Relaxed structures: Fm-3m ScSb(100) on P63/mmc Ti2AlN(0001)

7 cells of ScSb(100) on 16 of Ti2AlN(0001), with [001] along [11-20]; the film is strained by +1.3% and +0.3% in the plane and −0.1% along its normal. The learned potential PET-MAD placed the film on the substrate, for up to three pairs of terminations. DFT then relaxed up to 6 Å on each side of the interface, with the rest of the substrate held and the rest of the film rigid, and the same atoms of each slab alone.

The interface (32 Al, 32 N, 28 Sb, 28 Sc and 64 Ti atoms), relaxed in r2SCAN+rVV10:
184
Lattice="-5.9503 0 0 -2.9751 -20.6123 0 0 0 35.84" pbc="T T F"
Al -5.949 -18.898 6.565
Al -2.974 -18.898 6.565
Al -7.437 -16.321 6.565
Al -4.462 -16.321 6.565
Al -5.949 -13.745 6.565
Al -2.974 -13.745 6.565
Al -7.437 -11.168 6.565
Al -4.462 -11.168 6.565
Al -5.949 -8.591 6.565
Al -2.974 -8.591 6.565
Al -4.462 -6.015 6.565
Al -1.486 -6.015 6.565
Al -5.949 -3.438 6.565
Al -2.974 -3.438 6.565
Al -4.462 -0.862 6.565
Al -1.486 -0.862 6.565
Ti -7.438 -19.754 8.793
Ti -4.463 -19.754 8.793
Ti -5.951 -17.178 8.793
Ti -2.975 -17.178 8.793
Ti -7.438 -14.601 8.793
Ti -4.463 -14.601 8.793
Ti -5.951 -12.025 8.793
Ti -2.975 -12.025 8.793
Ti -4.463 -9.448 8.793
Ti -1.488 -9.448 8.793
Ti -5.951 -6.872 8.793
Ti -2.975 -6.872 8.793
Ti -4.463 -4.295 8.793
Ti -1.488 -4.295 8.793
Ti -5.951 -1.719 8.793
Ti -2.975 -1.719 8.793
N -7.439 -18.035 9.964
N -4.464 -18.035 9.964
N -5.951 -15.458 9.964
N -2.976 -15.458 9.964
N -7.439 -12.882 9.964
N -4.464 -12.882 9.964
N -5.951 -10.305 9.964
N -2.976 -10.305 9.964
N -4.464 -7.729 9.964
N -1.489 -7.729 9.964
N -5.951 -5.152 9.964
N -2.976 -5.152 9.964
N -4.464 -2.576 9.964
N -1.489 -2.576 9.964
N -2.976 0.001 9.964
N -0.001 0.001 9.964
Ti -5.951 -18.895 11.125
Ti -2.976 -18.895 11.125
Ti -7.439 -16.318 11.125
Ti -4.464 -16.318 11.125
Ti -5.951 -13.741 11.125
Ti -2.976 -13.741 11.125
Ti -7.439 -11.165 11.125
Ti -4.464 -11.165 11.125
Ti -5.951 -8.588 11.125
Ti -2.976 -8.588 11.125
Ti -4.464 -6.012 11.125
Ti -1.488 -6.012 11.125
Ti -5.951 -3.435 11.125
Ti -2.976 -3.435 11.125
Ti -4.464 -0.859 11.125
Ti -1.488 -0.859 11.125
Al -7.438 -19.753 13.332
Al -4.463 -19.753 13.332
Al -5.95 -17.177 13.332
Al -2.975 -17.177 13.332
Al -7.438 -14.6 13.332
Al -4.463 -14.6 13.332
Al -5.95 -12.024 13.332
Al -2.975 -12.024 13.332
Al -4.463 -9.447 13.332
Al -1.488 -9.447 13.332
Al -5.95 -6.871 13.332
Al -2.975 -6.871 13.332
Al -4.463 -4.294 13.332
Al -1.488 -4.294 13.332
Al -5.95 -1.718 13.332
Al -2.975 -1.718 13.332
Ti -5.951 -18.898 15.538
Ti -2.971 -18.896 15.548
Ti -5.967 -3.441 15.541
Ti -2.968 -3.436 15.538
Ti -4.465 -0.86 15.518
Ti -1.485 -0.863 15.517
Ti -7.445 -16.333 15.579
Ti -4.458 -16.323 15.595
Ti -5.945 -13.763 15.604
Ti -2.983 -13.748 15.611
Ti -7.44 -11.174 15.61
Ti -4.459 -11.164 15.601
Ti -5.956 -8.581 15.604
Ti -2.975 -8.584 15.579
Ti -4.468 -6.006 15.561
Ti -1.475 -6.003 15.583
N -7.455 -18.063 16.724
N -4.466 -18.061 16.724
N -4.472 -7.699 16.742
N -5.939 -5.123 16.736
N -2.964 -5.121 16.707
N -4.478 -2.564 16.652
N -1.497 -2.559 16.69
N -5.943 -0.006 16.682
N -2.96 -0.009 16.653
N -5.933 -15.492 16.775
N -2.97 -15.491 16.771
N -7.458 -12.899 16.786
N -4.473 -12.901 16.782
N -5.931 -10.297 16.777
N -2.965 -10.298 16.766
N -1.503 -7.702 16.76
Ti -7.393 -19.797 17.83
Ti -4.462 -19.785 17.822
Ti -4.438 -4.231 17.838
Ti -5.956 -1.704 17.818
Ti -3.017 -1.696 17.822
Ti -5.984 -17.246 17.867
Ti -2.997 -17.245 17.94
Ti -7.412 -14.665 17.889
Ti -5.984 -12.06 17.896
Ti -4.43 -9.393 17.909
Ti -1.449 -9.441 17.919
Ti -2.997 -6.801 17.858
Ti -1.459 -4.229 17.926
Ti -4.424 -14.644 17.989
Ti -3.016 -12.011 17.966
Ti -5.985 -6.821 17.951
Sb -8.694 -19.438 20.184
Sb -4.823 -16.537 20.24
Sb -2.525 -13.67 20.247
Sb -5.067 -10.825 20.243
Sb -2.155 -7.945 20.249
Sb -1.735 -2.023 20.213
Sb -5.516 -5.046 20.25
Sc -5.72 -19.577 20.484
Sc -4.717 -2.094 20.465
Sc -7.771 -16.52 20.573
Sc -5.511 -13.656 20.625
Sc -2.091 -10.804 20.645
Sc -5.131 -7.951 20.637
Sc -2.549 -5.045 20.564
Sc -8.246 -19.601 23.274
Sb -5.265 -19.608 23.33
Sc -5.177 -16.659 23.3
Sc -2.266 -13.715 23.317
Sc -5.196 -10.784 23.316
Sc -2.225 -7.844 23.306
Sc -5.249 -4.899 23.284
Sc -2.174 -1.958 23.255
Sb -5.152 -1.941 23.323
Sb -8.159 -16.656 23.383
Sb -5.232 -13.719 23.416
Sb -2.225 -10.783 23.429
Sb -5.205 -7.847 23.425
Sb -2.268 -4.905 23.384
Sb -8.188 -19.612 26.21
Sb -5.213 -16.667 26.21
Sb -2.237 -13.723 26.21
Sb -5.213 -10.778 26.21
Sb -2.237 -7.834 26.21
Sb -5.213 -4.889 26.21
Sb -2.237 -1.944 26.21
Sc -5.211 -19.613 26.297
Sc -8.186 -16.669 26.297
Sc -5.211 -13.724 26.297
Sc -2.236 -10.78 26.297
Sc -5.211 -7.835 26.297
Sc -2.236 -4.89 26.297
Sc -5.211 -1.946 26.297
Sc -8.187 -19.608 29.032
Sc -5.212 -16.663 29.032
Sc -2.237 -13.719 29.032
Sc -5.212 -10.774 29.032
Sc -2.237 -7.829 29.032
Sc -5.212 -4.885 29.032
Sc -2.237 -1.94 29.032
Sb -5.21 -19.61 29.318
Sb -8.185 -16.665 29.318
Sb -5.21 -13.72 29.318
Sb -2.235 -10.776 29.318
Sb -5.21 -7.831 29.318
Sb -2.235 -4.887 29.318
Sb -5.21 -1.942 29.318

The strained slab of Fm-3m ScSb(100) alone (28 Sb and 28 Sc atoms), relaxed in r2SCAN+rVV10:
56
Lattice="-5.9503 0 0 -2.9751 -20.6123 0 0 0 22.4" pbc="T T F"
Sb -8.196 -19.607 6.693
Sb -5.221 -16.663 6.693
Sb -2.245 -13.718 6.693
Sb -5.221 -10.773 6.693
Sb -2.245 -7.829 6.693
Sb -5.221 -4.884 6.693
Sb -2.245 -1.94 6.693
Sc -5.221 -19.607 6.957
Sc -8.196 -16.663 6.957
Sc -5.221 -13.718 6.957
Sc -2.246 -10.773 6.957
Sc -5.221 -7.829 6.957
Sc -2.246 -4.884 6.957
Sc -5.221 -1.939 6.957
Sc -8.197 -19.61 9.68
Sc -5.222 -16.666 9.68
Sc -2.246 -13.721 9.68
Sc -5.222 -10.777 9.68
Sc -2.246 -7.832 9.68
Sc -5.222 -4.887 9.68
Sc -2.246 -1.943 9.68
Sb -5.222 -19.61 9.795
Sb -8.197 -16.666 9.795
Sb -5.222 -13.721 9.795
Sb -2.247 -10.777 9.795
Sb -5.222 -7.832 9.795
Sb -2.247 -4.887 9.795
Sb -5.222 -1.943 9.795
Sb -8.198 -19.615 12.625
Sb -5.223 -16.67 12.625
Sb -2.248 -13.726 12.625
Sb -5.223 -10.781 12.625
Sb -2.248 -7.837 12.625
Sb -5.223 -4.892 12.625
Sb -2.248 -1.947 12.625
Sc -5.221 -19.616 12.712
Sc -8.197 -16.672 12.712
Sc -5.221 -13.727 12.712
Sc -2.246 -10.783 12.712
Sc -5.221 -7.838 12.712
Sc -2.246 -4.893 12.712
Sc -5.221 -1.949 12.712
Sc -8.198 -19.611 15.447
Sc -5.223 -16.666 15.447
Sc -2.248 -13.722 15.447
Sc -5.223 -10.777 15.447
Sc -2.248 -7.832 15.447
Sc -5.223 -4.888 15.447
Sc -2.248 -1.943 15.447
Sb -5.221 -19.613 15.732
Sb -8.196 -16.668 15.732
Sb -5.221 -13.723 15.732
Sb -2.245 -10.779 15.732
Sb -5.221 -7.834 15.732
Sb -2.245 -4.89 15.732
Sb -5.221 -1.945 15.732
